Relaxed point defects in MgIn2O4 (P4122)

Each is one defect in a periodic cell, named by the atoms that it adds and removes. Nearby atoms may have rearranged, and its site needn't be the most stable one. Unless it was free, the lattice is the bulk crystal's, which may come from another functional.

One O vacancy (In32Mg16O63, charge +2), loosely relaxed in r2SCAN:
111
Lattice="-12.5553 0 0 0 -12.5553 0 -6.2777 -6.2777 8.8833" pbc="T T T"
O -1.543 -9.577 0.022
Mg -6.234 -4.801 0.042
In -3.117 -4.797 0.013
O -7.81 -3.306 0.02
O -1.515 -3.291 0.043
O -1.536 -12.461 0.125
O -7.76 -9.616 0.094
O -7.803 -6.188 0.108
O -1.5 -6.2 0.138
O -7.759 -12.425 0.186
In -4.702 -7.876 1.122
In -11.044 -7.803 1.079
In -11.059 -1.57 1.101
In -4.721 -1.531 1.133
O -12.608 -11.028 2.078
O -2.941 -11.007 2.138
O -6.375 -4.762 2.085
O -12.642 -4.747 2.083
Mg -7.954 -12.706 2.198
Mg -14.041 -12.55 2.186
O -9.179 -11.028 2.176
In -14.015 -9.403 2.175
In -7.913 -9.298 2.201
Mg -14.04 -6.276 2.22
Mg -7.785 -6.252 2.215
O -9.267 -4.748 2.151
O -2.968 -4.748 2.194
In -7.782 -3.162 2.216
In -14.047 -3.135 2.21
O -9.33 -14.143 2.259
O -2.985 -14.08 2.282
O -6.418 -14.037 2.32
O -6.394 -7.854 2.329
O -2.974 -7.819 2.276
O -9.32 -7.748 2.257
O -12.671 -14.053 2.373
O -12.642 -7.804 2.371
In -10.98 -10.988 3.335
In -10.996 -4.713 3.32
In -4.726 -4.728 3.313
In -3.829 -10.998 3.968
O -7.827 -12.624 4.244
O -14.244 -12.518 4.305
O -7.823 -9.274 4.337
O -14.07 -6.39 4.302
O -7.807 -6.364 4.293
O -14.079 -15.515 4.39
O -7.824 -15.529 4.382
In -9.44 -14.059 4.446
Mg -12.57 -14.031 4.437
Mg -6.298 -14.035 4.416
O -14.228 -9.384 4.377
Mg -12.548 -7.765 4.441
Mg -6.288 -7.769 4.428
O -4.783 -15.555 4.476
O -11.04 -15.528 4.473
In -3.16 -14.127 4.454
O -11.032 -9.262 4.502
O -4.737 -9.238 4.511
In -9.431 -7.739 4.452
In -3.146 -7.727 4.45
O -4.758 -12.689 4.584
O -11.054 -12.628 4.581
O -11.039 -6.359 4.564
O -4.773 -6.363 4.566
In -7.8 -11.004 5.533
In -14.143 -4.72 5.49
In -7.839 -4.715 5.545
In -13.924 -10.994 5.692
O -12.48 -14.058 6.519
O -6.213 -14.08 6.511
O -12.473 -7.829 6.522
O -6.213 -7.784 6.514
In -11.069 -15.687 6.631
O -15.853 -14.118 6.635
O -9.583 -14.091 6.613
O -15.856 -11.011 6.551
O -15.844 -7.779 6.638
O -9.569 -7.777 6.617
Mg -11.066 -6.276 6.628
In -4.817 -15.699 6.658
Mg -11.012 -12.569 6.692
Mg -4.82 -12.587 6.672
O -9.526 -11.024 6.714
In -10.995 -9.395 6.699
In -4.811 -9.366 6.697
Mg -4.806 -6.265 6.652
O -12.476 -4.757 6.693
O -15.846 -4.737 6.702
O -9.589 -4.738 6.699
O -6.2 -17.312 6.796
O -6.169 -11.023 6.783
O -12.344 -11.041 6.886
In -14.11 -14.127 7.775
In -7.846 -14.108 7.766
In -14.103 -7.819 7.788
In -7.839 -7.83 7.778
Mg -12.59 -17.347 8.65
O -17.302 -12.449 8.717
O -17.309 -6.194 8.749
O -11.091 -18.719 8.756
O -11.098 -15.894 8.841
O -17.289 -15.846 8.844
O -11 -12.493 8.782
O -17.295 -9.582 8.831
In -15.713 -17.349 8.862
In -9.438 -17.344 8.87
Mg -6.287 -17.348 8.872
In -15.694 -11.063 8.855
Mg -6.278 -11.063 8.876
O -10.991 -9.561 8.872

One Mg vacancy (In32Mg15O64, charge -2), loosely relaxed in r2SCAN:
111
Lattice="-12.5553 0 0 0 -12.5553 0 -6.2777 -6.2777 8.8833" pbc="T T T"
In -9.501 -11.076 0.023
O -7.796 -9.596 0.047
In -3.143 -4.775 0.009
O -7.808 -3.285 0.038
O -1.529 -3.306 0.046
O -7.793 -12.447 0.143
O -1.723 -9.434 0.053
O -7.806 -6.189 0.126
O -1.519 -6.155 0.135
O -1.727 -12.651 0.224
In -4.677 -7.864 1.095
In -10.976 -7.791 1.115
In -11.02 -1.549 1.118
In -4.685 -1.518 1.098
O -6.364 -11.035 2.093
In -13.966 -9.447 2.141
O -12.646 -4.747 2.089
O -6.365 -4.747 2.087
Mg -14.017 -12.549 2.21
Mg -7.764 -12.55 2.215
O -9.246 -11.027 2.205
O -2.978 -11.021 2.175
In -7.764 -9.417 2.203
Mg -14.041 -6.28 2.219
Mg -7.754 -6.278 2.212
O -9.264 -4.739 2.173
O -2.998 -4.746 2.188
In -14.062 -3.136 2.228
In -7.763 -3.125 2.211
O -9.26 -14.09 2.277
O -6.351 -14.072 2.342
O -3.009 -14.125 2.324
O -12.681 -11.065 2.306
O -9.236 -7.789 2.275
O -6.345 -7.805 2.328
O -2.954 -7.806 2.26
O -12.638 -14.111 2.387
O -12.62 -7.774 2.355
In -4.702 -11.008 3.312
In -11.007 -4.71 3.335
In -10.984 -10.993 3.356
In -4.735 -4.711 3.372
O -14.103 -12.68 4.339
O -7.804 -12.638 4.309
O -14.068 -6.357 4.302
O -7.8 -6.37 4.28
O -14.086 -15.552 4.409
O -7.828 -15.517 4.375
In -9.428 -14.039 4.439
Mg -6.278 -14.043 4.442
O -14.067 -9.25 4.37
O -7.803 -9.26 4.381
Mg -12.557 -7.766 4.437
In -9.407 -7.762 4.441
Mg -6.266 -7.77 4.419
In -3.121 -7.791 4.407
O -11.031 -15.538 4.497
O -4.768 -15.528 4.509
In -15.714 -14.069 4.473
Mg -12.568 -14.047 4.458
O -4.748 -9.275 4.469
O -11.006 -9.24 4.502
O -4.733 -6.402 4.542
O -11.035 -12.65 4.6
O -4.767 -12.636 4.578
O -11.031 -6.362 4.57
In -14.1 -10.989 5.506
In -7.828 -10.988 5.544
In -7.85 -4.713 5.523
In -14.133 -4.729 5.568
O -6.214 -14.051 6.524
O -12.483 -7.794 6.535
O -6.197 -7.831 6.49
O -15.881 -14.083 6.62
O -12.489 -14.083 6.55
O -9.6 -14.067 6.605
O -15.827 -7.845 6.556
O -9.575 -7.814 6.602
O -6.156 -4.786 6.578
In -11.071 -15.695 6.676
In -4.868 -15.724 6.738
Mg -11.08 -12.556 6.667
Mg -4.793 -12.557 6.66
O -15.837 -11.023 6.69
O -9.571 -11.017 6.706
In -11.071 -9.403 6.667
In -4.773 -9.413 6.651
Mg -11.071 -6.273 6.663
Mg -4.818 -6.27 6.668
O -9.589 -4.75 6.673
O -15.858 -4.744 6.702
O -12.471 -17.313 6.786
O -12.469 -11.025 6.792
O -6.188 -11.025 6.791
In -14.158 -14.142 7.782
In -7.858 -14.071 7.763
In -14.15 -7.796 7.78
In -7.815 -7.83 7.758
O -11.043 -18.724 8.734
O -17.314 -12.43 8.743
O -17.116 -6.365 8.656
O -11.039 -15.873 8.832
O -17.11 -15.709 8.826
O -11.028 -12.467 8.752
O -17.305 -9.582 8.833
O -11.025 -9.562 8.84
In -9.334 -17.354 8.854
Mg -12.557 -17.344 8.881
In -15.691 -11.051 8.869
Mg -12.556 -11.066 8.881
Mg -6.278 -11.046 8.881

One Mg vacancy (In32Mg15O64, charge -1, atomic moments summing to 0.9 μB), loosely relaxed in r2SCAN:
111
Lattice="-12.5553 0 0 0 -12.5553 0 -6.2777 -6.2777 8.8833" pbc="T T T"
In -9.48 -11.058 0.022
O -7.792 -9.589 0.049
O -1.704 -9.448 0.04
In -3.146 -4.777 0.005
O -7.808 -3.285 0.04
O -1.53 -3.307 0.048
O -7.801 -12.451 0.14
O -7.803 -6.188 0.13
O -1.523 -6.158 0.136
O -1.705 -12.637 0.209
In -4.691 -7.854 1.093
In -10.975 -7.791 1.117
In -11.013 -1.581 1.134
In -4.7 -1.527 1.099
O -6.36 -11.035 2.092
In -13.987 -9.427 2.133
O -12.647 -4.746 2.088
O -6.365 -4.748 2.088
Mg -14.03 -12.555 2.215
Mg -7.761 -12.552 2.219
O -9.244 -11.029 2.198
O -2.969 -11.019 2.17
In -7.757 -9.415 2.208
Mg -14.042 -6.276 2.218
Mg -7.755 -6.278 2.214
O -9.264 -4.739 2.176
O -2.996 -4.745 2.186
In -14.061 -3.138 2.227
In -7.765 -3.13 2.214
O -9.259 -14.09 2.277
O -6.355 -14.076 2.349
O -3.006 -14.112 2.309
O -12.675 -11.066 2.283
O -9.235 -7.792 2.276
O -6.345 -7.802 2.338
O -2.964 -7.804 2.261
O -12.644 -14.1 2.378
O -12.626 -7.78 2.352
In -4.699 -11.005 3.312
In -11.008 -4.715 3.334
In -10.963 -10.995 3.361
In -4.732 -4.711 3.359
O -14.099 -12.667 4.325
O -7.806 -12.641 4.309
O -14.075 -6.36 4.305
O -7.798 -6.37 4.289
O -14.093 -15.548 4.405
O -7.822 -15.522 4.382
In -9.426 -14.042 4.443
Mg -6.278 -14.042 4.445
O -14.07 -9.261 4.358
O -7.803 -9.259 4.387
Mg -12.555 -7.765 4.433
In -9.41 -7.765 4.437
Mg -6.267 -7.77 4.425
In -3.124 -7.787 4.412
O -11.031 -15.538 4.49
O -4.767 -15.539 4.52
In -3.157 -14.065 4.469
Mg -12.569 -14.048 4.454
O -4.741 -9.269 4.472
O -11.013 -9.246 4.494
O -11.038 -12.65 4.591
O -4.761 -12.637 4.575
O -11.03 -6.364 4.57
O -4.736 -6.388 4.556
In -14.104 -10.992 5.52
In -7.828 -10.992 5.544
In -7.874 -4.714 5.517
In -14.137 -4.727 5.567
O -12.489 -14.079 6.54
O -6.21 -14.056 6.525
O -12.48 -7.798 6.527
O -6.189 -7.821 6.501
O -15.87 -14.078 6.619
O -9.601 -14.07 6.604
O -15.829 -7.832 6.574
O -9.576 -7.813 6.601
O -6.159 -4.792 6.592
In -11.078 -15.692 6.67
In -4.848 -15.704 6.745
Mg -11.08 -12.556 6.665
Mg -4.793 -12.554 6.66
O -15.839 -11.02 6.693
O -9.572 -11.017 6.702
In -11.069 -9.408 6.664
In -4.776 -9.417 6.652
Mg -11.073 -6.274 6.66
Mg -4.805 -6.278 6.667
O -9.592 -4.751 6.679
O -15.867 -4.745 6.709
O -12.475 -17.314 6.787
O -12.47 -11.026 6.791
O -6.189 -11.025 6.792
In -7.822 -7.857 7.746
In -14.145 -14.133 7.784
In -7.859 -14.068 7.76
In -14.131 -7.806 7.78
O -11.037 -18.727 8.736
O -11.031 -12.465 8.748
O -17.311 -12.433 8.742
O -17.129 -6.358 8.673
O -11.04 -15.866 8.83
O -17.126 -15.724 8.836
O -17.303 -9.583 8.831
O -11.026 -9.562 8.838
Mg -12.556 -17.341 8.881
In -9.354 -17.337 8.855
In -15.688 -11.055 8.874
Mg -12.556 -11.065 8.881
Mg -6.278 -11.052 8.881

One In vacancy (In31Mg16O64, charge -3), loosely relaxed in r2SCAN:
111
Lattice="-12.5553 0 0 0 -12.5553 0 -6.2777 -6.2777 8.8833" pbc="T T T"
Mg -12.454 -11.079 0.027
O -7.626 -9.485 0.023
Mg -6.277 -4.776 0.003
O -7.805 -3.306 0.04
O -1.531 -3.284 0.042
O -1.568 -9.57 0.055
O -7.795 -6.158 0.13
O -1.521 -6.185 0.129
O -7.593 -12.613 0.211
O -1.551 -12.457 0.157
In -4.766 -7.852 1.11
In -11.018 -7.83 1.09
In -10.969 -1.504 1.092
In -4.769 -1.515 1.1
O -12.673 -11.036 2.122
O -6.352 -11.032 2.085
In -7.876 -9.472 2.097
O -6.345 -4.753 2.102
O -12.642 -4.748 2.087
Mg -14.048 -12.553 2.224
Mg -7.811 -12.538 2.175
O -2.987 -11.022 2.19
In -14.049 -9.41 2.209
Mg -14.048 -6.269 2.223
Mg -7.766 -6.286 2.214
O -9.255 -4.744 2.178
O -2.984 -4.735 2.179
In -14.043 -3.123 2.22
In -7.755 -3.134 2.22
O -9.264 -14.131 2.293
O -3.004 -14.086 2.266
O -9.287 -7.774 2.253
O -6.408 -7.825 2.338
O -3.001 -7.802 2.253
O -12.638 -14.082 2.366
O -6.342 -14.106 2.414
O -9.179 -11.07 2.438
O -12.662 -7.78 2.364
In -10.984 -10.995 3.296
In -4.742 -11.005 3.323
In -10.991 -4.711 3.332
In -4.709 -4.706 3.392
O -14.087 -12.643 4.313
O -14.073 -6.363 4.294
O -7.814 -6.359 4.293
O -14.067 -15.526 4.389
O -7.816 -15.55 4.4
Mg -12.549 -14.037 4.439
In -9.41 -14.035 4.444
O -7.762 -12.692 4.354
O -14.093 -9.257 4.386
O -7.806 -9.242 4.362
Mg -12.561 -7.759 4.438
In -9.411 -7.781 4.422
Mg -6.295 -7.794 4.4
In -3.145 -7.757 4.435
O -11.018 -15.536 4.492
O -4.749 -15.52 4.515
In -15.699 -14.06 4.456
Mg -6.26 -14.072 4.478
O -4.739 -9.272 4.476
O -11.043 -9.249 4.488
O -4.793 -6.416 4.525
O -11.038 -12.642 4.584
O -4.74 -12.638 4.585
O -11.024 -6.365 4.565
In -14.119 -10.989 5.545
In -7.846 -10.983 5.486
In -14.129 -4.716 5.582
In -7.811 -4.726 5.555
O -15.932 -4.792 6.44
O -12.449 -14.058 6.513
O -6.147 -14.102 6.539
O -12.472 -7.804 6.51
O -6.212 -7.826 6.465
O -15.824 -14.052 6.624
O -9.554 -14.08 6.626
O -15.845 -7.854 6.585
O -9.552 -7.809 6.611
In -11.062 -15.688 6.67
Mg -4.789 -12.564 6.664
Mg -11.062 -12.548 6.655
O -15.856 -11.021 6.699
O -9.572 -11.012 6.699
In -11.068 -9.401 6.657
In -4.799 -9.412 6.656
Mg -11.063 -6.275 6.654
Mg -4.744 -6.26 6.701
O -9.568 -4.744 6.688
O -12.439 -17.315 6.757
O -6.202 -17.312 6.794
In -17.234 -15.75 6.781
O -12.469 -11.027 6.791
O -6.21 -11.031 6.777
In -14.093 -14.111 7.788
In -7.789 -14.129 7.767
In -14.14 -7.785 7.785
In -7.789 -7.794 7.777
O -11.034 -12.463 8.748
O -17.316 -12.433 8.746
O -17.503 -6.325 8.667
O -11 -6.178 8.719
O -10.984 -15.847 8.823
O -17.305 -9.581 8.836
O -11.023 -9.561 8.836
Mg -12.653 -17.358 8.852
In -9.415 -17.335 8.88
O -17.484 -15.76 8.856
In -9.417 -11.06 8.881
Mg -6.278 -11.052 8.874
In -15.694 -11.049 8.88

One In vacancy (In31Mg16O64, charge -2, atomic moments summing to 0.9 μB), loosely relaxed in r2SCAN:
111
Lattice="-12.5553 0 0 0 -12.5553 0 -6.2777 -6.2777 8.8833" pbc="T T T"
Mg -12.468 -11.046 0.024
O -7.653 -9.494 0.025
Mg -6.275 -4.781 0.005
O -7.806 -3.293 0.043
O -1.533 -3.29 0.041
O -1.519 -12.467 0.14
O -1.564 -9.578 0.051
O -7.796 -6.16 0.132
O -1.518 -6.191 0.127
O -7.652 -12.584 0.193
In -4.762 -7.853 1.112
In -11.015 -7.826 1.094
In -10.965 -1.541 1.123
In -4.739 -1.541 1.11
O -12.665 -11.038 2.111
O -6.363 -11.033 2.076
In -7.882 -9.466 2.114
O -6.346 -4.753 2.099
O -12.638 -4.749 2.083
Mg -14.043 -12.552 2.224
Mg -7.815 -12.523 2.212
O -2.987 -11.03 2.18
In -14.049 -9.413 2.21
Mg -14.047 -6.274 2.219
Mg -7.766 -6.285 2.217
O -9.256 -4.738 2.175
O -2.982 -4.739 2.177
In -14.04 -3.132 2.219
In -7.753 -3.141 2.228
O -9.252 -14.117 2.287
O -2.987 -14.085 2.263
O -9.288 -7.771 2.26
O -6.41 -7.831 2.338
O -2.998 -7.807 2.251
O -12.634 -14.079 2.356
O -6.357 -14.085 2.379
O -9.192 -11.067 2.417
O -12.66 -7.786 2.362
In -10.985 -10.99 3.306
In -4.745 -11.002 3.315
In -10.992 -4.717 3.334
In -4.707 -4.708 3.383
O -14.081 -12.643 4.309
O -14.075 -6.363 4.296
O -7.814 -6.358 4.301
O -14.063 -15.524 4.383
O -7.812 -15.547 4.401
Mg -12.547 -14.037 4.442
O -7.763 -12.689 4.353
O -14.096 -9.258 4.389
O -7.807 -9.238 4.376
Mg -12.563 -7.759 4.435
In -9.416 -7.777 4.426
Mg -6.296 -7.79 4.407
In -3.146 -7.758 4.428
O -11.015 -15.536 4.488
O -4.746 -15.519 4.501
In -15.695 -14.056 4.453
Mg -6.259 -14.067 4.47
In -9.409 -14.035 4.452
O -4.743 -9.269 4.476
O -11.047 -9.246 4.493
O -4.791 -6.412 4.526
O -11.036 -12.643 4.583
O -4.741 -12.637 4.576
O -11.03 -6.365 4.571
In -14.118 -10.994 5.544
In -7.848 -10.985 5.493
In -14.125 -4.712 5.573
In -7.808 -4.723 5.563
O -12.451 -14.064 6.516
O -6.146 -14.106 6.537
O -12.475 -7.801 6.519
O -6.196 -7.805 6.499
O -15.919 -4.788 6.464
O -9.557 -14.086 6.629
O -15.823 -14.049 6.618
In -4.801 -9.418 6.648
O -15.856 -7.838 6.592
O -9.57 -7.807 6.615
In -11.062 -15.691 6.668
Mg -11.064 -12.552 6.658
Mg -4.79 -12.562 6.66
O -15.854 -11.015 6.702
O -9.573 -11.016 6.7
In -11.069 -9.41 6.656
Mg -11.067 -6.274 6.654
Mg -4.74 -6.246 6.666
O -9.568 -4.752 6.698
O -12.447 -17.317 6.769
O -6.191 -17.313 6.803
In -17.23 -15.741 6.767
O -12.472 -11.028 6.795
O -6.209 -11.03 6.778
In -14.097 -14.108 7.784
In -7.791 -14.131 7.765
In -14.142 -7.822 7.754
In -7.818 -7.82 7.765
O -11.037 -12.468 8.749
O -17.314 -12.434 8.744
O -17.447 -6.299 8.685
O -11.034 -6.187 8.736
O -10.991 -15.855 8.828
O -17.302 -9.568 8.834
O -11.021 -9.568 8.835
Mg -12.639 -17.325 8.855
In -9.415 -17.345 8.88
O -17.463 -15.765 8.854
In -15.693 -11.054 8.88
In -9.416 -11.071 8.88
Mg -6.28 -11.057 8.872

One interstitial O atom (In32Mg16O65, charge -2), loosely relaxed in r2SCAN:
113
Lattice="-12.5553 0 0 0 -12.5553 0 -6.2777 -6.2777 8.8833" pbc="T T T"
Mg -6.261 -11.204 0.014
In -3.232 -11.056 0.043
Mg -6.278 -4.884 0.014
Mg -12.56 -4.774 0.01
In -9.426 -4.837 0.005
In -3.136 -4.837 0.019
O -1.546 -3.268 0.049
O -1.554 -12.399 0.121
O -7.553 -9.721 0.074
O -7.821 -6.242 0.135
O -7.806 -3.352 0.058
O -7.803 -12.558 0.154
O -1.5 -6.158 0.172
O -2.469 -9.111 0.304
In -4.527 -7.985 1.041
In -11.084 -7.892 1.028
In -4.736 -1.632 1.124
In -10.978 -1.512 1.113
O -6.372 -11.117 2.134
O -12.667 -10.987 2.068
O -6.361 -4.78 2.103
O -12.639 -4.719 2.105
O -2.981 -14.069 2.239
Mg -7.791 -12.584 2.24
Mg -14.058 -12.512 2.237
O -9.276 -11.045 2.16
O -2.982 -11.031 2.227
In -7.727 -9.426 2.18
In -14.06 -9.328 2.188
Mg -7.739 -6.339 2.207
O -9.267 -4.776 2.189
O -2.986 -4.692 2.201
In -7.785 -3.185 2.233
In -14.036 -3.112 2.216
O -9.272 -14.116 2.293
O -12.644 -14.032 2.332
O -9.263 -7.835 2.284
O -6.269 -7.85 2.322
Mg -14.04 -6.241 2.273
O -6.384 -14.128 2.352
O -12.628 -7.751 2.439
O -2.994 -7.67 2.433
In -11.011 -11.022 3.324
In -4.731 -10.947 3.347
In -11.001 -4.75 3.353
In -4.723 -4.722 3.372
O -7.849 -12.658 4.289
O -14.072 -12.635 4.282
O -7.784 -6.392 4.307
O -7.829 -15.57 4.392
O -14.097 -15.517 4.373
Mg -6.287 -14.042 4.423
In -3.174 -14.029 4.406
O -14.085 -9.267 4.417
O -7.779 -9.287 4.387
In -9.406 -7.811 4.413
Mg -6.249 -7.771 4.42
O -14.049 -6.339 4.371
O -11.057 -15.56 4.507
O -4.769 -15.535 4.522
Mg -12.589 -14.051 4.48
In -9.431 -14.08 4.488
O -4.786 -12.609 4.522
O -11.02 -9.302 4.499
O -4.737 -9.233 4.532
Mg -12.548 -7.778 4.465
In -15.674 -7.738 4.514
O -11.058 -12.663 4.587
O -11.001 -6.394 4.593
O -4.763 -6.355 4.618
In -7.833 -11.031 5.545
In -14.123 -11.029 5.556
In -14.121 -4.673 5.562
In -7.832 -4.746 5.552
O -6.241 -13.944 6.415
O -15.861 -13.916 6.471
O -12.451 -7.855 6.539
O -12.565 -14.128 6.58
O -9.574 -14.123 6.631
Mg -4.806 -12.491 6.614
O -9.567 -7.849 6.602
O -6.192 -7.751 6.567
Mg -11.048 -6.314 6.648
O -15.874 -17.272 6.68
In -11.114 -15.712 6.707
Mg -11.098 -12.625 6.699
O -9.568 -11.061 6.715
O -15.858 -10.955 6.712
In -11.052 -9.472 6.661
In -4.799 -9.375 6.694
O -15.855 -7.772 6.675
Mg -4.785 -6.21 6.66
O -9.567 -4.778 6.723
O -6.191 -17.296 6.796
In -4.845 -15.547 6.824
O -12.472 -11.069 6.808
O -6.205 -10.971 6.801
O -12.464 -4.844 6.765
In -14.093 -7.905 7.777
In -7.858 -7.812 7.779
In -14.317 -14.26 7.866
In -7.731 -14.17 7.859
O -16.208 -15.306 8.625
O -17.346 -12.42 8.735
O -11.022 -6.289 8.738
O -17.275 -18.648 8.778
In -15.578 -17.307 8.842
O -11.206 -15.993 8.823
O -18.731 -15.414 8.754
O -11.01 -12.529 8.77
O -11.03 -9.633 8.839
Mg -6.29 -17.387 8.872
O -17.293 -9.534 8.861

One interstitial O atom (In32Mg16O65, charge -1, atomic moments summing to 0.9 μB), loosely relaxed in r2SCAN:
113
Lattice="-12.5553 0 0 0 -12.5553 0 -6.2777 -6.2777 8.8833" pbc="T T T"
In -3.206 -11.158 0.034
Mg -6.248 -11.136 0.033
In -3.145 -4.852 0.01
In -9.434 -4.784 0.002
Mg -6.304 -4.84 0.013
Mg -0.009 -4.781 0.001
O -1.551 -3.324 0.049
O -1.541 -12.508 0.133
O -7.559 -9.638 0.096
O -1.814 -9.604 0.097
O -7.841 -6.215 0.149
O -7.817 -3.312 0.059
O -7.798 -12.516 0.151
O -1.51 -6.215 0.15
In -4.733 -7.889 1.11
In -11.018 -7.776 1.129
In -4.747 -1.631 1.123
In -11.001 -1.483 1.102
O -6.382 -11.067 2.126
O -12.652 -11.031 2.074
O -12.644 -4.758 2.098
O -6.384 -4.758 2.103
O -2.986 -14.102 2.236
Mg -14.038 -12.558 2.227
Mg -7.788 -12.567 2.239
O -2.988 -11.057 2.21
O -9.28 -11.027 2.167
In -14.057 -9.409 2.22
In -7.776 -9.416 2.224
Mg -14.048 -6.283 2.241
Mg -7.785 -6.288 2.239
O -9.285 -4.751 2.191
O -2.993 -4.747 2.187
In -7.804 -3.152 2.236
In -14.041 -3.146 2.217
O -9.287 -14.086 2.291
O -9.267 -7.797 2.33
O -3.005 -7.804 2.29
O -12.641 -14.077 2.353
O -6.39 -14.105 2.355
O -12.658 -7.788 2.422
O -6.366 -7.802 2.378
In -11.015 -11.024 3.338
In -4.733 -10.952 3.336
In -11.014 -4.725 3.364
In -4.736 -4.707 3.354
O -14.065 -12.642 4.282
O -7.843 -12.646 4.296
O -14.091 -6.358 4.335
O -7.814 -6.361 4.34
O -14.096 -15.536 4.377
O -7.832 -15.547 4.399
Mg -6.286 -14.03 4.42
In -3.161 -14.025 4.394
O -14.113 -9.271 4.411
O -7.811 -9.27 4.416
O -11.045 -15.553 4.528
O -4.756 -15.524 4.494
Mg -12.58 -14.063 4.481
In -9.431 -14.065 4.493
O -4.776 -12.609 4.525
O -11.035 -9.293 4.502
O -4.761 -9.226 4.504
Mg -12.572 -7.783 4.458
In -9.427 -7.784 4.461
In -3.148 -7.756 4.454
Mg -6.288 -7.75 4.454
O -11.053 -12.662 4.603
O -11.046 -6.385 4.589
O -4.764 -6.355 4.585
In -14.133 -11.029 5.553
In -7.847 -11.023 5.556
In -14.114 -4.698 5.557
In -7.852 -4.711 5.58
O -6.214 -13.974 6.42
O -15.846 -13.934 6.477
O -12.478 -7.842 6.531
O -12.538 -14.122 6.588
Mg -4.798 -12.495 6.618
O -15.866 -7.761 6.64
O -9.594 -7.848 6.63
O -6.198 -7.752 6.553
O -15.863 -17.266 6.693
In -11.087 -15.704 6.72
In -4.784 -15.573 6.741
O -9.555 -14.124 6.664
Mg -11.105 -12.606 6.698
O -9.586 -11.061 6.719
O -15.866 -10.957 6.706
In -11.079 -9.464 6.668
In -4.8 -9.371 6.679
Mg -11.087 -6.309 6.654
Mg -4.795 -6.209 6.657
O -9.602 -4.797 6.72
O -12.473 -17.357 6.803
O -6.185 -17.262 6.788
O -12.493 -11.061 6.81
O -6.205 -10.979 6.797
In -14.28 -14.206 7.843
In -7.722 -14.184 7.818
In -14.118 -7.866 7.772
In -7.855 -7.875 7.773
O -16.208 -15.306 8.677
O -17.333 -12.403 8.736
O -11.065 -6.275 8.748
O -17.309 -18.618 8.77
O -18.424 -15.382 8.755
O -11.054 -12.504 8.771
O -11.036 -9.631 8.843
O -17.308 -9.512 8.849
In -15.597 -17.323 8.858
Mg -6.388 -17.343 8.858
O -11.035 -15.921 8.878

One interstitial Mg atom (In32Mg17O64, charge +2), loosely relaxed in r2SCAN:
113
Lattice="-12.5553 0 0 0 -12.5553 0 -6.2777 -6.2777 8.8833" pbc="T T T"
Mg -0.047 -11.053 0.033
O -10.901 -9.339 0.005
O -7.904 -6.362 0.045
Mg -0.021 -4.81 0.03
O -7.782 -3.329 0.008
O -1.538 -12.468 0.146
O -7.777 -12.402 0.088
O -1.534 -9.544 0.112
O -1.542 -3.314 0.055
O -1.512 -6.232 0.185
In -4.761 -7.842 1.105
In -4.668 -1.562 1.084
In -10.971 -1.543 1.09
In -11.424 -7.809 1.405
O -6.353 -10.986 2.028
O -6.354 -4.794 2.038
O -12.672 -10.955 2.098
O -9.237 -11.003 2.141
O -9.403 -7.819 2.136
O -12.659 -4.817 2.104
O -9.22 -4.76 2.137
O -9.191 -14.081 2.187
Mg -14.043 -12.564 2.217
Mg -7.715 -12.544 2.173
O -3.041 -11.079 2.187
In -7.775 -9.418 2.23
Mg -7.766 -6.265 2.226
O -3.01 -4.729 2.178
In -14.032 -3.148 2.221
In -7.713 -3.141 2.188
O -12.628 -14.076 2.308
O -6.318 -14.074 2.322
O -2.953 -14.099 2.275
In -1.664 -9.464 2.316
O -6.42 -7.797 2.346
O -3.105 -7.81 2.337
Mg -1.638 -6.247 2.304
O -12.954 -7.792 2.575
In -10.991 -10.963 3.294
In -10.97 -4.73 3.292
In -4.739 -4.721 3.337
In -4.77 -11.012 3.356
Mg -12.435 -14.028 4.318
O -14.025 -12.65 4.332
O -7.712 -12.614 4.261
O -7.856 -6.377 4.278
O -7.726 -15.553 4.358
O -14.024 -15.508 4.416
O -10.905 -15.54 4.389
In -15.643 -14.045 4.449
In -9.319 -14.032 4.37
Mg -6.222 -14.046 4.418
O -7.865 -9.253 4.381
In -9.466 -7.768 4.433
O -14.194 -6.34 4.399
O -4.687 -15.531 4.497
O -10.915 -12.62 4.48
O -14.203 -9.262 4.487
O -4.827 -9.275 4.518
O -11.085 -9.231 4.46
Mg -6.332 -7.768 4.46
In -3.234 -7.753 4.511
O -11.083 -6.375 4.544
O -4.698 -12.657 4.601
Mg -12.674 -7.75 4.559
O -4.841 -6.338 4.618
In -7.816 -10.999 5.542
In -7.785 -4.733 5.523
In -14.139 -11.008 5.585
In -14.12 -4.683 5.584
O -12.156 -14.066 6.302
O -9.448 -14.087 6.542
O -6.132 -14.073 6.531
In -10.891 -15.739 6.56
In -4.778 -15.695 6.648
Mg -10.915 -12.524 6.574
O -12.482 -7.796 6.569
O -9.603 -7.821 6.606
O -6.236 -7.794 6.555
O -15.873 -17.281 6.738
O -15.704 -14.097 6.744
Mg -4.789 -12.542 6.651
O -15.889 -11.038 6.742
O -9.545 -11.006 6.701
In -11.078 -9.424 6.657
In -4.843 -9.418 6.689
O -15.918 -7.804 6.693
Mg -11.067 -6.286 6.66
Mg -4.838 -6.266 6.705
O -9.515 -4.8 6.691
O -12.438 -17.233 6.78
O -12.451 -11.095 6.775
O -6.2 -11.073 6.842
O -6.201 -17.264 6.852
In -13.681 -14.089 7.477
In -7.792 -14.121 7.773
In -14.139 -7.82 7.788
In -7.886 -7.842 7.792
O -11.042 -12.508 8.692
O -11.018 -6.187 8.731
O -17.332 -18.679 8.789
Mg -12.509 -17.326 8.845
O -11.02 -15.82 8.766
O -17.207 -12.639 8.834
Mg -12.531 -11.085 8.85
O -11.011 -9.59 8.823
In -15.693 -17.327 8.881
In -9.416 -17.345 8.88
O -14.204 -15.618 8.874
Mg -15.694 -14.114 8.879
In -9.415 -11.084 8.881
In -15.694 -11.023 8.882
O -17.328 -9.605 8.87
